Relaxed surfaces of La (P63/mmc)

Miller indices refer to the conventional cell with roughly a = 3.8 Å, c = 12.2 Å. A slab's termination, or an adsorbate's site, needn't be the most stable one. Unless it was free, the lattice is the bulk crystal's, which may come from another functional.

A (10-12) slab (La20), relaxed in r2SCAN+rVV10:
20
Lattice="3.7395 0 0 0 13.5452 0 0 0 27.9651" pbc="T T F"
La 1.87 2.118 7.869
La 0 5.013 8.467
La 1.87 11.987 8.529
La 1.87 8.329 8.864
La 0 0.588 10.643
La 0 10.389 11.15
La 1.87 3.724 11.23
La 0 6.792 11.605
La 1.87 12.576 13.42
La 0 2.127 13.983
La 1.87 8.9 13.983
La 1.87 5.224 14.545
La 0 11.007 16.36
La 1.87 0.53 16.735
La 0 7.41 16.815
La 0 3.665 17.322
La 1.87 9.47 19.101
La 1.87 5.812 19.436
La 0 12.786 19.498
La 1.87 2.136 20.097

A (0001) slab (La4), relaxed in r2SCAN+rVV10 with the first 2 atoms held:
4
Lattice="3.7395 0 0 -1.8697 3.2385 0 0 0 24.5622" pbc="T T F"
La 0 0 10.794
La 0 2.159 13.768
La 1.87 1.079 8.002
La 0 0 16.617

A (10-10) slab (La20), relaxed in r2SCAN+rVV10:
20
Lattice="3.7395 0 0 0 11.8963 0 0 0 30.753" pbc="T T F"
La 0 8.922 7.957
La 1.87 0.01 8.982
La 1.87 5.938 8.982
La 0 2.974 10.074
La 1.87 8.922 11.07
La 0 5.98 12.062
La 0 11.864 12.062
La 1.87 2.974 13.18
La 0 8.922 14.331
La 1.87 0 15.376
La 1.87 5.948 15.376
La 0 2.974 16.422
La 1.87 8.922 17.573
La 0 0.032 18.691
La 0 5.916 18.691
La 1.87 2.974 19.683
La 0 8.922 20.678
La 1.87 5.958 21.77
La 1.87 11.887 21.77
La 0 2.974 22.796

A (20-25) slab (La64), relaxed in r2SCAN+rVV10 with the first 22 atoms held:
64
Lattice="3.7395 0 0 0 57.5597 0 0 0 26.3491" pbc="T T F"
La 0 6.161 11.278
La 1.87 34.941 11.278
La 1.87 16.574 11.836
La 0 45.354 11.836
La 0 26.987 12.394
La 1.87 55.767 12.394
La 0 23.314 12.505
La 1.87 52.094 12.505
La 0 19.64 12.617
La 1.87 48.42 12.617
La 0 1.273 13.175
La 1.87 30.053 13.175
La 1.87 11.686 13.732
La 0 40.466 13.732
La 1.87 8.013 13.844
La 0 36.793 13.844
La 1.87 4.339 13.955
La 0 33.119 13.955
La 0 14.752 14.513
La 1.87 43.532 14.513
La 1.87 25.165 15.071
La 0 53.945 15.071
La 0 4.595 8.131
La 1.87 7.854 8.489
La 1.87 15.326 8.454
La 0 44.081 8.454
La 1.87 11.652 8.7
La 0 40.296 8.687
La 0 36.647 8.774
La 0 18.316 9.316
La 1.87 47.073 9.31
La 0 0.173 9.663
La 1.87 28.821 9.798
La 0 50.255 9.94
La 1.87 21.464 9.953
La 1.87 25.128 10.02
La 0 53.935 10.024
La 0 31.855 10.411
La 1.87 3.023 10.624
La 0 9.74 11.117
La 0 13.494 11.097
La 1.87 42.272 11.06
La 1.87 38.549 11.213
La 0 50.337 15.136
La 1.87 21.586 15.232
La 1.87 17.832 15.252
La 0 46.614 15.29
La 0 28.303 15.725
La 1.87 57.031 15.939
La 0 6.198 16.329
La 1.87 34.951 16.325
La 0 9.862 16.397
La 1.87 38.631 16.409
La 0 2.505 16.551
La 1.87 31.154 16.686
La 1.87 13.01 17.033
La 0 41.813 17.039
La 0 19.674 17.649
La 1.87 52.239 17.575
La 1.87 48.59 17.662
La 0 16.001 17.895
La 0 23.472 17.86
La 1.87 44.805 17.895
La 1.87 26.731 18.218

A (10-13) slab (La48), relaxed in r2SCAN+rVV10:
48
Lattice="3.7395 0 0 0 30.7188 0 0 0 30.6898" pbc="T T F"
La 0 3.971 8.292
La 1.87 7.226 8.759
La 1.87 11.118 9.21
La 1.87 14.983 9.207
La 0 22.741 9.194
La 0 30.42 9.325
La 0 26.496 9.399
La 0 18.076 10.108
La 1.87 2.269 10.718
La 0 8.986 11.388
La 0 5.401 11.503
La 0 12.891 11.641
La 1.87 20.974 11.684
La 1.87 24.503 11.684
La 1.87 28.328 11.862
La 1.87 15.969 12.526
La 0 0.386 13.2
La 0 18.72 13.77
La 1.87 3.436 14.033
La 1.87 10.844 14.013
La 1.87 7.174 14.097
La 0 22.643 14.261
La 0 26.267 14.316
La 0 13.942 15.086
La 1.87 29.059 15.604
La 1.87 16.734 16.373
La 1.87 20.359 16.429
La 0 5.109 16.592
La 0 1.439 16.677
La 0 8.846 16.657
La 1.87 24.281 16.92
La 1.87 11.897 17.489
La 0 27.032 18.164
La 0 14.674 18.828
La 0 18.499 19.005
La 0 22.028 19.006
La 1.87 30.11 19.049
La 1.87 6.881 19.187
La 1.87 3.297 19.302
La 0 10.013 19.972
La 1.87 24.926 20.581
La 1.87 16.506 21.291
La 1.87 12.582 21.365
La 0 1.164 21.48
La 1.87 20.26 21.496
La 0 28.019 21.483
La 0 5.057 21.931
La 1.87 8.312 22.398

A (10-13) slab (La64), relaxed in r2SCAN+rVV10:
64
Lattice="3.7395 0 0 0 30.7188 0 0 0 35.7064" pbc="T T F"
La 0 4.09 8.271
La 1.87 7.327 8.73
La 1.87 11.153 9.244
La 0 22.66 9.165
La 1.87 14.99 9.273
La 0 26.442 9.345
La 0 30.397 9.266
La 0 18.052 10.206
La 1.87 2.288 10.627
La 0 5.44 11.444
La 0 9.022 11.437
La 0 12.89 11.702
La 1.87 20.961 11.667
La 1.87 24.468 11.651
La 1.87 28.286 11.8
La 1.87 15.943 12.619
La 0 0.342 13.042
La 0 18.757 13.864
La 1.87 3.437 13.952
La 1.87 7.164 14.124
La 1.87 10.814 14.113
La 0 22.586 14.262
La 0 26.231 14.278
La 0 13.888 15.192
La 1.87 29.074 15.51
La 1.87 16.796 16.406
La 0 1.385 16.499
La 0 5.049 16.542
La 1.87 20.432 16.564
La 0 8.808 16.749
La 1.87 24.176 16.909
La 1.87 11.833 17.696
La 0 27.072 18.01
La 0 14.728 18.797
La 1.87 30.097 18.958
La 0 18.472 19.142
La 1.87 3.137 19.165
La 1.87 6.8 19.207
La 0 22.109 19.3
La 0 9.83 20.196
La 1.87 25.016 20.514
La 1.87 12.674 21.428
La 1.87 16.319 21.444
La 0 1.021 21.583
La 0 28.09 21.593
La 0 4.749 21.755
La 1.87 20.148 21.842
La 1.87 7.843 22.665
La 0 22.962 23.087
La 0 10.618 23.906
La 0 17.944 24.039
La 1.87 26.014 24.004
La 0 14.436 24.055
La 1.87 2.745 24.262
La 1.87 29.882 24.269
La 0 5.898 25.079
La 1.87 20.852 25.5
La 1.87 8.508 26.44
La 1.87 12.462 26.361
La 0 23.915 26.433
La 1.87 16.244 26.542
La 0 27.752 26.462
La 0 0.858 26.977
La 1.87 4.096 27.435

A (20-25) slab (La32), relaxed in r2SCAN+rVV10 with the first 12 atoms held:
32
Lattice="3.7395 0 0 1.8697 28.7799 0 0 0 25.7914" pbc="T T F"
La 1.87 3.095 11.278
La 3.739 13.508 11.836
La 3.739 9.835 11.947
La 3.739 6.161 12.059
La 1.87 16.574 12.617
La 3.739 26.987 13.175
La 3.739 23.314 13.286
La 3.739 19.64 13.398
La 3.739 1.273 13.955
La 1.87 11.686 14.513
La 1.87 8.013 14.625
La 1.87 4.339 14.736
La 1.87 1.793 7.902
La 3.739 26.78 8.153
La 3.739 23.068 8.342
La 3.739 4.799 8.751
La 1.87 15.366 9.245
La 1.87 7.971 9.404
La 1.87 11.654 9.456
La 3.739 18.397 9.868
La 3.739 0.01 10.514
La 1.87 25.067 10.675
La 1.87 21.507 10.964
La 3.739 14.832 15.167
La 1.87 21.475 15.736
La 1.87 25.146 15.884
La 1.87 17.676 16.124
La 3.739 28.286 16.468
La 3.739 6.182 17.12
La 3.739 9.936 17.276
La 3.739 2.493 17.352
La 1.87 13.172 17.641

A (20-23) slab (La28), relaxed in r2SCAN+rVV10 with the first 12 atoms held:
28
Lattice="3.7395 0 0 1.8697 25.6997 0 0 0 25.5089" pbc="T T F"
La 3.739 1.121 10.818
La 1.87 4.282 10.943
La 3.739 7.444 11.068
La 1.87 23.251 11.693
La 1.87 13.359 12.317
La 3.739 16.52 12.442
La 1.87 19.682 12.567
La 1.87 9.789 13.192
La 3.739 25.596 13.816
La 3.739 3.058 13.941
La 1.87 6.22 14.066
La 3.739 22.027 14.691
La 1.87 2.423 7.894
La 3.739 5.539 8.105
La 1.87 8.738 8.186
La 3.739 24.544 8.862
La 3.739 14.563 9.333
La 1.87 17.643 9.571
La 3.739 20.916 9.622
La 3.739 11.009 10.385
La 3.739 12.115 15.242
La 1.87 15.325 15.334
La 3.739 18.442 15.486
La 3.739 8.506 16.023
La 1.87 1.855 16.777
La 1.87 24.276 16.8
La 3.739 4.94 17.014
La 1.87 20.658 17.36

A (21-30) slab (La56), relaxed in r2SCAN+rVV10:
56
Lattice="9.8937 0 0 0 11.8963 0 0 0 32.3685" pbc="T T F"
La 3.545 5.958 8.402
La 3.545 11.887 8.402
La 0.998 8.922 8.648
La 5.86 2.974 8.658
La 6.754 8.922 8.916
La 9.057 0.127 9.403
La 9.057 5.822 9.403
La 1.789 2.974 9.531
La 3.819 8.922 10.299
La 5.773 5.952 10.95
La 5.773 11.892 10.95
La 7.938 2.974 11.3
La 9.549 8.922 11.517
La 2.006 6.119 11.656
La 2.006 11.726 11.656
La 4.305 2.974 11.957
La 6.368 8.922 12.864
La 1.006 2.974 13.267
La 8.595 5.965 13.296
La 8.595 11.879 13.296
La 2.775 8.922 13.93
La 4.905 0.139 14.298
La 4.905 5.809 14.298
La 7.226 2.974 14.765
La 9.223 8.922 15.325
La 1.518 0.101 15.543
La 1.518 5.847 15.543
La 3.658 2.974 16.031
La 5.529 8.922 16.338
La 7.669 6.049 16.825
La 7.669 11.795 16.825
La 9.858 2.974 17.044
La 1.961 8.922 17.604
La 4.282 6.088 18.07
La 4.282 11.757 18.07
La 6.412 2.974 18.438
La 0.592 0.017 19.072
La 0.592 5.931 19.072
La 8.182 8.922 19.101
La 2.819 2.974 19.505
La 4.882 8.922 20.412
La 7.181 0.171 20.712
La 7.181 5.777 20.712
La 9.532 2.974 20.852
La 1.249 8.922 21.068
La 3.414 0.004 21.418
La 3.414 5.944 21.418
La 5.368 2.974 22.07
La 7.398 8.922 22.838
La 0.13 6.075 22.966
La 0.13 11.77 22.966
La 2.433 2.974 23.452
La 8.19 2.974 23.721
La 3.327 8.922 23.71
La 5.642 0.009 23.967
La 5.642 5.939 23.967

A (10-13) slab (La24), relaxed in r2SCAN+rVV10 with the first 8 atoms held:
24
Lattice="3.7395 0 0 1.8697 15.3594 0 0 0 29.6447" pbc="T T F"
La 3.739 1.448 12.837
La 3.739 5.117 13.046
La 3.739 8.786 13.255
La 1.87 11.772 14.3
La 3.739 14.759 15.345
La 1.87 3.069 15.554
La 1.87 6.738 15.763
La 3.739 9.724 16.808
La 3.739 5.283 8.109
La 3.739 9.025 8.266
La 3.739 12.867 8.297
La 3.739 0.522 9.205
La 1.87 3.534 10.503
La 1.87 7.102 10.6
La 1.87 10.873 10.747
La 3.739 13.919 11.737
La 1.87 12.64 17.879
La 3.739 1.067 18.126
La 3.739 4.664 18.215
La 1.87 7.708 19.141
La 3.739 10.463 20.445
La 3.739 14.312 20.355
La 1.87 2.766 20.845
La 3.739 6.028 21.516

A (10-11) slab (La40), relaxed in r2SCAN+rVV10:
40
Lattice="3.7395 0 0 0 24.6584 0 0 0 31.2639" pbc="T T F"
La 0 0.202 8.293
La 0 21.302 9.156
La 1.87 9.022 9.253
La 0 5.845 9.467
La 1.87 17.939 9.51
La 1.87 2.632 9.7
La 0 14.864 9.657
La 0 11.509 11.145
La 1.87 23.689 11.074
La 1.87 20.308 12.177
La 0 8.051 12.27
La 1.87 4.942 12.444
La 0 17.194 12.474
La 0 1.77 12.681
La 1.87 14.094 12.772
La 1.87 10.604 14.067
La 0 22.92 14.097
La 1.87 7.222 15.428
La 0 19.514 15.375
La 0 4.038 15.632
La 1.87 16.367 15.632
La 1.87 0.854 15.835
La 0 13.22 15.889
La 0 9.814 17.167
La 1.87 22.13 17.197
La 1.87 18.64 18.492
La 0 6.306 18.583
La 1.87 3.134 18.82
La 0 15.54 18.79
La 0 0.025 18.993
La 1.87 12.426 19.087
La 0 21.225 20.119
La 1.87 9.045 20.19
La 1.87 5.444 21.564
La 0 17.871 21.607
La 0 2.231 21.797
La 1.87 14.795 21.754
La 1.87 23.712 22.011
La 0 11.433 22.108
La 0 7.874 22.971
